Relaxed structures: Fm-3m Ir(110) on I4/mcm W5Si3(110)

6 cells of Ir(110) on 2 of W5Si3(110), with [1-1-2] along [001]; the film is strained by +4.9% and +2.2% in the plane and −1.5% along its normal. The learned potential PET-MAD placed the film on the substrate, for up to three pairs of terminations. DFT then relaxed up to 6 Å on each side of the interface, with the rest of the substrate held and the rest of the film rigid, and the same atoms of each slab alone.

The interface (Ir54Si24W40), relaxed in r2SCAN+rVV10:
118
Lattice="4.9253 0 0 0 13.57 0 0 0 38.4" pbc="T T F"
Si 1.232 0.001 6.75
Si 3.695 6.786 6.75
Si 2.467 3.392 7.696
Si 0.005 10.177 7.696
W 0.03 2.014 7.804
W 4.89 4.77 7.806
W 2.493 8.799 7.804
W 2.427 11.555 7.806
W 2.559 1.022 8.688
W 2.37 5.763 8.689
W 0.097 7.807 8.688
W 4.833 12.548 8.689
Si 0.02 1.097 10.099
W 1.239 3.382 10.111
W 3.691 3.404 10.115
Si 4.91 5.69 10.099
Si 2.482 7.882 10.099
W 1.228 10.189 10.115
W 3.702 10.167 10.111
Si 2.448 12.475 10.099
W 2.462 1.002 11.441
W 2.466 5.783 11.441
W 0 7.787 11.441
W 0.003 12.568 11.441
Si 2.463 3.393 12.362
Si 0 10.178 12.362
W 0 2.029 12.474
W 0 4.756 12.474
W 2.463 8.814 12.474
W 2.463 11.541 12.474
Si 1.231 0 13.478
Si 3.694 0 13.478
Si 1.231 6.785 13.478
Si 3.694 6.785 13.478
W 2.463 2.029 14.482
W 2.463 4.756 14.482
W 0 8.814 14.482
W 0 11.541 14.482
Si 0.046 3.426 14.595
Si 2.42 10.143 14.601
W 4.924 1.047 15.459
W 2.463 12.52 15.468
W 0.014 5.805 15.566
W 2.459 7.765 15.568
Si 2.439 1.083 16.75
Si 0.018 12.483 16.759
W 1.268 3.402 16.902
W 3.73 3.393 16.852
W 1.206 10.169 16.915
W 3.67 10.176 16.864
Si 2.48 5.672 16.994
Si 0.005 7.897 17.002
W 0.017 0.95 18.194
W 2.45 12.632 18.207
W 4.886 5.747 18.362
W 2.544 7.81 18.364
W 2.601 1.913 19.027
W 4.8 11.661 19.053
Si 0.097 3.204 19.229
Si 2.391 10.372 19.229
W 2.656 4.58 19.413
W 4.773 8.985 19.445
Si 1.205 0.052 20.257
Si 1.235 6.796 20.288
Ir 3.708 0.004 20.802
Ir 3.716 6.762 20.834
Ir 0.397 4.559 21.068
Ir 2.215 8.988 21.056
Ir 2.028 2.429 21.29
Ir 0.64 11.146 21.27
Ir 2.967 4.531 22.444
Ir 4.615 9.018 22.408
Ir 4.538 2.278 22.458
Ir 3.05 11.281 22.462
Ir 1.399 13.521 22.521
Ir 1.393 6.745 22.577
Ir 3.823 6.78 23.748
Ir 3.821 13.553 23.711
Ir 0.478 4.521 23.765
Ir 2.206 9.018 23.759
Ir 0.541 11.309 23.844
Ir 2.164 2.223 23.853
Ir 4.603 2.247 25.132
Ir 2.971 4.513 25.141
Ir 4.645 9.029 25.134
Ir 3.015 11.29 25.133
Ir 1.328 6.78 25.195
Ir 1.33 13.563 25.179
Ir 2.164 2.247 26.468
Ir 0.522 4.508 26.468
Ir 3.806 6.77 26.468
Ir 2.164 9.032 26.468
Ir 0.522 11.293 26.468
Ir 3.806 13.555 26.468
Ir 4.627 2.249 27.782
Ir 2.985 4.51 27.782
Ir 1.343 6.772 27.782
Ir 4.627 9.034 27.782
Ir 2.985 11.295 27.782
Ir 1.343 13.557 27.782
Ir 2.17 2.247 29.129
Ir 0.528 4.509 29.129
Ir 3.812 6.771 29.129
Ir 2.17 9.032 29.129
Ir 0.528 11.294 29.129
Ir 3.812 13.556 29.129
Ir 4.633 2.249 30.549
Ir 2.991 4.51 30.549
Ir 1.349 6.772 30.549
Ir 4.633 9.034 30.549
Ir 2.991 11.295 30.549
Ir 1.349 13.557 30.549
Ir 2.171 2.25 31.663
Ir 0.529 4.511 31.663
Ir 3.812 6.773 31.663
Ir 2.171 9.035 31.663
Ir 0.529 11.296 31.663
Ir 3.812 13.558 31.663

The strained slab of Fm-3m Ir(110) alone (Ir54), relaxed in r2SCAN+rVV10:
54
Lattice="4.9253 0 0 0 13.57 0 0 0 24" pbc="T T F"
Ir 2.211 2.237 6.839
Ir 0.57 4.499 6.839
Ir 3.853 6.761 6.839
Ir 2.211 9.022 6.839
Ir 0.57 11.284 6.839
Ir 3.853 13.546 6.839
Ir 4.674 2.238 7.942
Ir 3.032 4.499 7.942
Ir 1.39 6.761 7.942
Ir 4.674 9.023 7.942
Ir 3.032 11.284 7.942
Ir 1.39 13.546 7.942
Ir 2.212 2.238 9.366
Ir 0.57 4.5 9.366
Ir 3.854 6.762 9.366
Ir 2.212 9.023 9.366
Ir 0.57 11.285 9.366
Ir 3.854 13.547 9.366
Ir 4.675 2.238 10.688
Ir 3.033 4.499 10.688
Ir 1.391 6.761 10.688
Ir 4.675 9.023 10.688
Ir 3.033 11.284 10.688
Ir 1.391 13.546 10.688
Ir 2.211 2.237 12.004
Ir 0.569 4.499 12.004
Ir 3.853 6.761 12.004
Ir 2.211 9.022 12.004
Ir 0.569 11.284 12.004
Ir 3.853 13.546 12.004
Ir 4.673 2.239 13.318
Ir 3.032 4.501 13.318
Ir 1.39 6.763 13.318
Ir 4.673 9.024 13.318
Ir 3.032 11.286 13.318
Ir 1.39 13.548 13.318
Ir 2.217 2.238 14.664
Ir 0.575 4.5 14.664
Ir 3.859 6.761 14.664
Ir 2.217 9.023 14.664
Ir 0.575 11.285 14.664
Ir 3.859 13.546 14.664
Ir 4.679 2.239 16.085
Ir 3.038 4.501 16.085
Ir 1.396 6.763 16.085
Ir 4.679 9.024 16.085
Ir 3.038 11.286 16.085
Ir 1.396 13.547 16.085
Ir 2.217 2.24 17.199
Ir 0.576 4.502 17.199
Ir 3.859 6.764 17.199
Ir 2.217 9.025 17.199
Ir 0.576 11.287 17.199
Ir 3.859 13.549 17.199

The interface (Ir54Si24W40), relaxed in r2SCAN+rVV10:
118
Lattice="4.9253 0 0 0 13.57 0 0 0 38.4" pbc="T T F"
Si 1.227 0.006 6.824
Si 3.688 0.001 6.829
Si 1.225 6.786 6.829
Si 3.69 6.791 6.824
W 0.001 2.028 7.936
Si 2.46 3.393 7.924
W 4.921 4.762 7.937
W 2.464 8.813 7.936
Si 4.923 10.178 7.924
W 2.458 11.547 7.937
W 2.463 1.05 8.882
W 2.463 5.735 8.882
W 0 7.835 8.882
W 0.001 12.52 8.882
Si 0.001 1.096 10.267
W 1.231 3.393 10.313
W 3.695 3.393 10.312
Si 0.003 5.688 10.267
Si 2.463 7.881 10.267
W 1.232 10.178 10.312
W 3.693 10.178 10.313
Si 2.466 12.473 10.267
W 2.463 0.999 11.634
W 2.466 5.784 11.634
W 0.001 7.784 11.634
W 0.003 12.569 11.634
Si 2.463 3.393 12.552
Si 0 10.178 12.552
W 0 2.029 12.664
W 0 4.756 12.664
W 2.463 8.814 12.664
W 2.463 11.541 12.664
Si 1.231 0 13.668
Si 3.694 0 13.668
Si 1.231 6.785 13.668
Si 3.694 6.785 13.668
W 2.473 2.035 14.711
W 2.473 4.753 14.702
W 4.915 8.808 14.693
W 4.915 11.542 14.703
Si 0.001 3.396 14.821
Si 2.477 10.178 14.799
W 0.011 1.011 15.7
W 0.005 5.794 15.677
W 2.468 7.782 15.671
W 2.453 12.563 15.69
Si 2.474 1.094 17.085
W 1.274 3.405 17.122
W 3.737 3.391 17.142
Si 2.468 5.661 17.089
Si 0.017 7.914 17.076
W 1.202 10.176 17.059
W 3.663 10.177 17.119
Si 4.902 12.477 17.077
W 4.924 5.771 18.307
W 2.48 7.811 18.315
W 0.039 1.034 18.43
W 2.4 12.511 18.413
W 4.905 11.515 19.435
W 2.459 2 19.47
Si 0.288 3.434 19.514
W 4.867 8.651 19.515
Si 2.167 10.115 19.473
W 2.515 5.061 19.578
Ir 3.661 13.519 20.46
Ir 0.246 5.665 20.863
Ir 2.046 7.727 20.88
Ir 1.197 13.568 20.939
Ir 3.652 3.4 21.22
Ir 3.647 10.089 21.218
Ir 1.175 3.351 22.302
Ir 2.748 5.608 22.312
Ir 4.513 7.838 22.286
Ir 1.194 10.085 22.288
Ir 4.497 1.242 22.488
Ir 2.762 12.223 22.475
Ir 1.992 1.059 23.559
Ir 0.317 5.614 23.645
Ir 2.028 7.833 23.633
Ir 0.346 12.393 23.56
Ir 3.569 3.364 23.75
Ir 3.65 10.082 23.744
Ir 4.407 1.061 25.043
Ir 1.167 3.334 25.011
Ir 2.785 5.621 25.031
Ir 4.464 7.829 25.019
Ir 1.161 10.106 25.004
Ir 2.846 12.383 25.038
Ir 1.986 1.07 26.347
Ir 3.627 3.332 26.347
Ir 0.344 5.594 26.347
Ir 1.986 7.855 26.347
Ir 3.627 10.117 26.347
Ir 0.344 12.379 26.347
Ir 4.448 1.068 27.661
Ir 1.164 3.33 27.661
Ir 2.806 5.591 27.661
Ir 4.448 7.853 27.661
Ir 1.164 10.115 27.661
Ir 2.806 12.377 27.661
Ir 1.991 1.069 29.007
Ir 3.633 3.331 29.007
Ir 0.35 5.593 29.007
Ir 1.991 7.854 29.007
Ir 3.633 10.116 29.007
Ir 0.35 12.378 29.007
Ir 4.454 1.068 30.427
Ir 1.17 3.33 30.427
Ir 2.812 5.592 30.427
Ir 4.454 7.853 30.427
Ir 1.17 10.115 30.427
Ir 2.812 12.377 30.427
Ir 1.992 1.067 31.542
Ir 3.634 3.329 31.542
Ir 0.35 5.59 31.542
Ir 1.992 7.852 31.542
Ir 3.634 10.114 31.542
Ir 0.35 12.375 31.542

The interface (Ir54Si24W40), relaxed in r2SCAN+rVV10:
118
Lattice="4.9253 0 0 0 13.57 0 0 0 38.4" pbc="T T F"
Si 2.461 3.393 6.99
Si 4.924 10.178 6.99
W 0.002 2.128 7.233
W 0.001 4.659 7.233
W 2.465 8.913 7.233
W 2.463 11.444 7.233
W 2.466 1.084 8.071
W 2.466 5.706 8.068
W 0.003 7.869 8.071
W 0.004 12.491 8.068
W 1.244 3.392 9.437
W 3.686 3.394 9.435
Si 0.004 5.714 9.448
W 1.223 10.179 9.435
W 3.707 10.177 9.437
Si 2.467 12.499 9.448
Si 4.925 1.072 9.451
Si 2.462 7.857 9.451
W 2.465 1.014 10.77
W 2.465 5.771 10.77
W 0.002 7.799 10.77
W 0.003 12.556 10.77
Si 2.462 3.392 11.715
Si 0 10.177 11.715
W 0.001 2.033 11.81
W 0 4.754 11.809
W 2.463 8.818 11.81
W 2.463 11.539 11.809
Si 1.231 0 12.814
Si 3.694 0 12.814
Si 1.231 6.785 12.814
Si 3.694 6.785 12.814
W 2.463 2.029 13.818
W 2.463 4.756 13.818
W 0 8.814 13.818
W 0 11.541 13.818
Si 0 3.393 13.93
Si 2.463 10.178 13.93
W 0.006 1.009 14.836
W 0.009 5.771 14.804
W 2.453 7.798 14.806
W 2.456 12.558 14.836
Si 2.472 1.085 16.208
W 1.227 3.381 16.238
W 3.703 3.378 16.207
Si 2.499 5.688 16.193
Si 4.889 7.881 16.192
W 1.235 10.188 16.242
W 3.684 10.191 16.21
Si 4.914 12.481 16.211
W 0.069 5.693 17.533
W 2.39 7.877 17.535
W 0.062 1.054 17.58
W 2.4 12.511 17.587
W 2.487 2.054 18.556
W 2.445 4.676 18.559
W 0.01 8.89 18.56
W 4.907 11.514 18.567
Si 4.892 3.386 18.752
Si 2.495 10.183 18.759
Si 3.69 6.78 19.324
Si 3.696 0 19.436
Si 1.227 6.785 19.624
Si 1.234 0.018 19.791
Ir 1.345 3.403 20.741
Ir 1.102 10.153 20.745
Ir 4.598 1.356 20.981
Ir 2.77 12.206 20.963
Ir 2.745 5.62 21.053
Ir 4.626 7.94 21.055
Ir 2.136 1.166 22.136
Ir 0.304 12.391 22.135
Ir 3.674 10.114 22.249
Ir 3.689 3.446 22.251
Ir 0.33 5.618 22.268
Ir 2.113 7.939 22.268
Ir 4.501 1.111 23.545
Ir 1.242 3.37 23.482
Ir 1.198 10.186 23.482
Ir 2.858 12.443 23.537
Ir 2.855 5.669 23.613
Ir 4.509 7.888 23.614
Ir 2.047 1.116 24.871
Ir 3.688 3.382 24.898
Ir 0.396 5.631 24.914
Ir 2.045 7.926 24.914
Ir 3.679 10.175 24.898
Ir 0.391 12.44 24.87
Ir 4.502 1.125 26.223
Ir 1.219 3.386 26.223
Ir 2.861 5.648 26.223
Ir 4.502 7.91 26.223
Ir 1.219 10.171 26.223
Ir 2.861 12.433 26.223
Ir 2.039 1.123 27.537
Ir 3.681 3.384 27.537
Ir 0.398 5.646 27.537
Ir 2.039 7.908 27.537
Ir 3.681 10.169 27.537
Ir 0.398 12.431 27.537
Ir 4.508 1.124 28.884
Ir 1.225 3.386 28.884
Ir 2.866 5.647 28.884
Ir 4.508 7.909 28.884
Ir 1.225 10.171 28.884
Ir 2.866 12.432 28.884
Ir 2.046 1.123 30.304
Ir 3.687 3.385 30.304
Ir 0.404 5.646 30.304
Ir 2.046 7.908 30.304
Ir 3.687 10.169 30.304
Ir 0.404 12.431 30.304
Ir 4.509 1.122 31.418
Ir 1.225 3.383 31.418
Ir 2.867 5.645 31.418
Ir 4.509 7.907 31.418
Ir 1.225 10.168 31.418
Ir 2.867 12.43 31.418
